Relaxed surfaces of DyRhIn (P-62m)

Miller indices refer to the conventional cell with roughly a = 7.5 Å, c = 3.9 Å. A slab's termination, or an adsorbate's site, needn't be the most stable one. Unless it was free, the lattice is the bulk crystal's, which may come from another functional.

A (11-21) slab (12 Dy, 12 In and 12 Rh atoms), relaxed in r2SCAN+rVV10 with the first 18 atoms held:
36
Lattice="8.3897 0 0 -1.509 8.2528 0 0 0 24.7339" pbc="T T F"
Rh 5.985 0.47 10.354
Rh -0.614 5.972 10.354
Dy 6.266 3.422 10.604
Dy 2.239 6.779 10.604
In 3.532 1.656 11.042
In 0.993 3.772 11.042
Dy 0.448 0.538 11.196
Rh 3.581 4.295 11.696
In 5.323 6.384 11.661
Rh 7.776 2.618 13.038
Rh 1.177 8.12 13.038
Dy 5.538 0.674 13.288
Dy -0.333 5.569 13.288
In 5.323 3.803 13.726
In 2.784 5.92 13.726
Dy 2.239 2.685 13.88
In 0.233 0.279 14.345
Rh 5.372 6.443 14.38
Rh 6.089 3.768 7.976
Rh 2.611 6.668 7.976
Dy 4.512 1.2 8.085
Dy 0.369 4.654 8.085
In 7.697 1.591 8.243
In 0.181 7.857 8.243
Dy 5.523 6.625 8.58
In 3.537 4.242 8.822
Rh 1.816 2.178 9.017
Rh 4.531 2.095 15.764
Rh 1.246 4.834 15.764
Dy 7.447 2.844 15.87
Dy 1.458 7.837 15.87
Dy 4.068 4.88 16.405
In 7.205 6.071 16.544
In 4.676 8.179 16.544
Rh 0.454 0.545 16.936
In 2.119 2.541 17.115

A (11-20) slab (9 Dy, 9 In and 9 Rh atoms), relaxed in r2SCAN+rVV10 with the first 9 atoms held:
27
Lattice="3.8758 0 0 0 12.8877 0 0 0 25.6434" pbc="T T F"
In 1.938 6.444 11.39
Dy 0 3.822 11.785
Dy 0 9.065 11.785
Dy 0 0 12.606
Rh 1.938 2.148 13.299
Rh 0 6.444 13.299
Rh 1.938 10.74 13.299
In 1.938 4.791 14.253
In 1.938 8.097 14.253
In 1.938 0 7.693
Dy 0 2.732 8.238
Dy 0 10.156 8.238
Dy 0 6.444 8.938
Rh 1.938 4.312 9.499
Rh 1.938 8.576 9.499
Rh 0 0 9.625
In 1.938 1.675 10.549
In 1.938 11.212 10.549
In 1.938 0 15.123
Dy 0 2.669 15.529
Dy 0 10.218 15.529
Dy 0 6.444 16.41
Rh 1.938 4.237 16.858
Rh 1.938 8.65 16.858
Rh 0 0 17.053
In 1.938 1.688 17.999
In 1.938 11.2 17.999

A (10-10) slab (6 Dy, 6 In and 6 Rh atoms), relaxed in r2SCAN+rVV10:
18
Lattice="3.8758 0 0 0 7.4407 0 0 0 27.0271" pbc="T T F"
Dy 0 5.473 7.903
Rh 1.938 7.325 8.345
In 1.938 2.626 8.407
Rh 0 3.685 10.08
Dy 0 0.66 10.322
In 1.938 5.584 10.429
In 1.938 2.816 11.857
Rh 1.938 0.033 12.483
Dy 0 5.277 12.966
Dy 0 1.556 14.061
Rh 1.938 3.753 14.544
In 1.938 6.537 15.17
In 1.938 1.864 16.598
Dy 0 4.38 16.705
Rh 0 7.405 16.947
In 1.938 6.347 18.62
Rh 1.938 3.605 18.682
Dy 0 1.753 19.124

A (20-21) slab (30 Dy, 30 In and 30 Rh atoms), relaxed in r2SCAN+rVV10 with the first 28 atoms held:
90
Lattice="10.7449 0 0 -5.1526 13.9609 0 0 0 27.7282" pbc="T T F"
Rh 1.618 4.563 11.799
Dy -1.308 5.096 11.848
Rh -0.958 11.543 11.799
Dy -3.885 12.077 11.848
In 6.33 4.37 12.625
In 3.753 11.351 12.625
Dy 3.496 2.904 13.402
Dy 0.92 9.884 13.402
Rh 1.618 0.597 13.451
Rh -0.958 7.578 13.451
In 0.363 3.083 13.832
In -2.213 10.063 13.832
Dy 9.437 0.256 13.864
In 6.33 1.319 13.896
Rh 8.388 3.096 13.864
Dy 6.86 7.236 13.864
In 3.753 8.299 13.896
Rh 5.812 10.076 13.864
Rh 4.414 5.595 14.277
Dy 1.488 6.128 14.326
Rh 1.838 12.575 14.277
Dy -1.089 13.109 14.326
In -1.619 5.402 15.103
In -4.196 12.383 15.103
Rh 4.414 1.629 15.929
Dy 6.292 3.936 15.88
Rh 1.838 8.61 15.929
Dy 3.716 10.916 15.88
In -1.874 9.181 7.798
Dy 8.656 0.84 8.617
Dy 6.012 7.741 8.624
In -1.866 6.18 8.699
In 5.429 1.068 8.762
Rh 4.158 5.653 8.773
In 2.816 7.994 8.771
Rh 1.706 12.725 8.791
In -4.421 13.136 8.761
Rh 2.721 0.851 9.048
Rh 0.139 7.919 9.019
Dy 1.15 5.151 9.084
Dy -1.378 12.202 9.071
Rh -3.756 10.477 9.3
Dy 4.039 11.078 9.432
Rh -1.301 3.602 9.478
Dy 6.617 4.103 9.46
In 3.543 3.29 10.009
In 0.959 10.33 9.996
Dy 0.737 1.816 10.875
Rh 6.985 6.533 10.9
Rh 4.422 13.491 10.864
Dy -1.848 8.799 10.96
Rh 3.014 9.099 11.329
In 8.356 2.028 11.409
Rh 5.619 2.112 11.362
Dy 4.057 6.205 11.377
In 5.769 9.053 11.377
Dy 1.501 13.193 11.396
In 3.579 0.305 11.486
In 0.993 7.274 11.474
In 3.127 4.089 16.25
In 0.538 11.084 16.247
Dy 1.497 1.282 16.343
In 9.128 2.323 16.319
Dy -1.106 8.275 16.345
Rh 0.413 4.179 16.388
In 6.491 9.312 16.352
Rh -2.193 11.125 16.379
Dy 6.868 0.124 16.849
Rh 7.213 6.613 16.838
Dy 4.297 7.09 16.768
Rh 4.659 13.586 16.85
In 1.178 6.432 17.718
In -1.379 13.384 17.739
Rh 7.256 2.799 18.241
Dy -1.67 5.015 18.275
Dy -4.224 11.991 18.289
Rh 4.664 9.59 18.44
Dy 4.377 2.386 18.645
Rh 3.332 5.098 18.714
Dy 1.75 9.376 18.653
Rh 0.864 12.089 18.671
Rh 1.671 0.768 18.942
In 1.227 3.426 18.96
In 6 5.12 19.036
Rh -0.848 7.812 18.954
In -1.316 10.488 18.967
In 3.461 12.057 18.959
Dy 9.648 1.187 19.102
Dy 7.173 8.186 19.114
In 4.064 7.367 19.927

A (21-30) slab (15 Dy, 15 In and 15 Rh atoms), relaxed in r2SCAN+rVV10 with the first 14 atoms held:
45
Lattice="3.8758 0 0 0 19.6863 0 0 0 26.7059" pbc="T T F"
In 1.938 5.588 11.355
Dy 0 11.201 11.55
Rh 1.938 18.28 11.729
Rh 0 14.062 12.541
Dy 0 3.695 12.995
In 1.938 1.046 13.103
Dy 0 7.603 13.078
In 1.938 15.865 13.166
Rh 1.938 9.843 13.353
In 1.938 12.619 13.79
Dy 0 18.232 13.986
Rh 1.938 5.625 14.165
Rh 0 1.406 14.977
Dy 0 10.725 15.43
Rh 0 0.103 7.98
In 1.938 1.848 8.227
In 1.938 6.906 8.188
Dy 0 9.609 8.221
Dy 0 13.401 8.302
Rh 1.938 15.398 8.68
In 1.938 18.116 8.672
Rh 1.938 11.296 9.217
Dy 0 4.174 9.293
Rh 0 7.009 10.072
Dy 0 0.496 10.589
Dy 0 16.329 10.556
In 1.938 8.857 10.723
In 1.938 13.674 10.717
Rh 1.938 2.841 10.88
Dy 0 14.728 15.53
In 1.938 3.202 15.578
In 1.938 8.073 15.556
Rh 1.938 16.919 15.839
In 1.938 0.015 16.202
Dy 0 5.527 16.426
Rh 1.938 12.724 16.69
Rh 0 8.432 17.457
Dy 0 17.941 17.888
Dy 0 2.058 18.009
Rh 1.938 4.276 18.028
In 1.938 10.16 18.147
In 1.938 15.25 18.091
Dy 0 12.69 18.543
In 1.938 6.943 18.689
Rh 1.938 0.151 18.827

A (21-31) slab (15 Dy, 15 In and 15 Rh atoms), relaxed in r2SCAN+rVV10 with the first 17 atoms held:
45
Lattice="8.3897 0 0 0.2815 10.7412 0 0 0 25.334" pbc="T T F"
In 0.233 2.273 10.895
In 4.574 10.331 10.949
Rh 1.177 6.962 11.107
Rh 6.881 0.259 11.451
In 7.113 8.281 11.477
Rh 4.476 4.298 11.794
Dy 7.329 5.142 11.835
Dy 4.029 7.237 11.905
Dy 2.966 1.891 12.674
In 6.083 2.34 13.011
In 2.023 5.023 12.957
Rh 2.967 9.712 13.169
In 0.233 0.29 13.54
Rh 0.282 3.01 13.513
Rh 6.267 7.048 13.857
Dy 0.73 7.892 13.897
Dy 5.82 9.987 13.968
Dy 3.93 10.355 7.921
Dy 0.595 1.787 7.96
Rh 1.323 9.662 7.966
In 7.136 10.338 8.627
Dy 8.101 7.107 8.707
In 2.885 7.494 8.775
Rh 7.712 4.259 9.231
In 5.28 5.626 9.245
Rh 5.429 8.344 9.35
Rh 2.688 1.517 9.706
Dy 5.502 2.446 9.815
Dy 2.219 4.477 9.911
Dy 1.445 9.875 10.609
Dy 4.777 4.662 14.695
In 3.8 7.754 14.938
In 7.914 5.077 15.155
Rh 4.523 1.692 15.296
Rh 2.042 5.806 15.584
In 2.114 3.097 15.714
Dy 2.629 10.596 15.844
Dy 7.249 2.047 15.95
Rh 8.067 9.822 15.934
Dy 6.455 7.379 16.652
Rh 6.059 4.593 16.99
In 1.303 7.937 17.14
In 5.653 10.53 17.155
Rh 3.946 8.561 17.437
In 3.743 5.779 17.643

A (10-11) slab (12 Dy, 12 In and 12 Rh atoms), relaxed in r2SCAN+rVV10 with the first 14 atoms held:
36
Lattice="7.4407 0 0 3.7204 7.5197 0 0 0 28.3159" pbc="T T F"
In 0.954 1.58 11.843
Rh 3.72 1.156 12.098
Dy 3.027 3.995 12.652
Rh 7.441 3.995 12.652
Rh 3.72 6.835 13.206
In 8.395 6.411 13.461
Dy 5.927 1.749 14.003
In 5.532 4.994 14.313
Dy 2.207 0.72 14.622
In 8.395 3.578 15.165
Rh 3.72 3.154 15.42
Dy 3.027 5.993 15.973
Rh 7.441 5.993 15.973
Rh 7.441 1.313 16.527
In 5.511 0.73 7.78
Dy 5.993 4.242 8.2
In 4.618 7.138 8.47
Rh 7.276 6.696 8.884
Rh 7.356 2.002 9.269
Dy 2.975 1.944 9.434
Rh 3.855 4.811 9.862
In 8.516 4.445 9.99
Dy 9.631 7.267 10.769
In 5.528 2.967 11.04
Dy 5.95 6.191 11.322
In 4.661 0.887 16.731
Dy 5.922 3.789 17.317
In 5.529 7.01 17.589
Dy 2.183 2.667 17.942
In 8.528 5.535 18.597
Rh 3.837 5.215 18.804
Rh 3.764 0.47 19.235
Dy 6.672 0.568 19.154
Rh 7.179 3.41 19.666
In 4.542 2.84 20.15
Dy 5.981 5.725 20.387

A (20-21) slab (15 Dy, 15 In and 15 Rh atoms), relaxed in r2SCAN+rVV10 with the first 16 atoms held:
45
Lattice="7.4407 0 0 3.7204 10.0802 0 0 0 26.951" pbc="T T F"
In 5.532 7.451 11.848
Dy 5.927 4.285 12.625
Rh 7.441 1.725 12.674
In 4.675 1.408 13.055
In 8.395 6.395 13.119
Rh 7.441 8.941 13.087
Dy 10.468 8.941 13.087
Dy 2.207 3.518 13.549
Rh 3.72 6.078 13.5
In 1.812 0.351 14.326
Dy 5.927 7.266 15.103
Rh 7.441 4.705 15.152
In 4.675 4.388 15.532
Rh 3.72 1.842 15.565
Dy 6.748 1.842 15.565
In 8.395 9.375 15.597
Dy 9.667 8.395 7.841
In 1.004 0.401 7.923
In 8.34 5.466 7.987
Rh 3.557 5.947 7.999
Dy 2.978 2.914 8.273
Rh 7.633 2.865 8.269
Rh 3.635 0.019 8.689
Dy 5.89 7.639 8.671
In 5.584 4.474 9.175
Dy 5.993 1.322 10.085
Rh 3.746 8.826 10.093
Dy 3.042 5.959 10.598
Rh 7.404 5.985 10.575
In 8.428 8.529 10.634
In 8.416 3.456 10.713
Rh 3.771 3.086 10.936
Dy 2.223 0.546 11.034
Dy 9.71 6.52 16.001
Rh 3.742 9.089 16.063
In 1.839 3.355 16.916
Dy 2.183 0.206 17.507
Rh 7.468 7.724 17.663
Dy 6.73 4.952 17.89
Rh 3.751 4.98 17.975
Rh 7.306 1.925 18.18
In 4.629 2.427 18.176
In 4.755 7.448 18.216
Dy 9.722 9.612 18.346
In 9.362 6.472 19.184
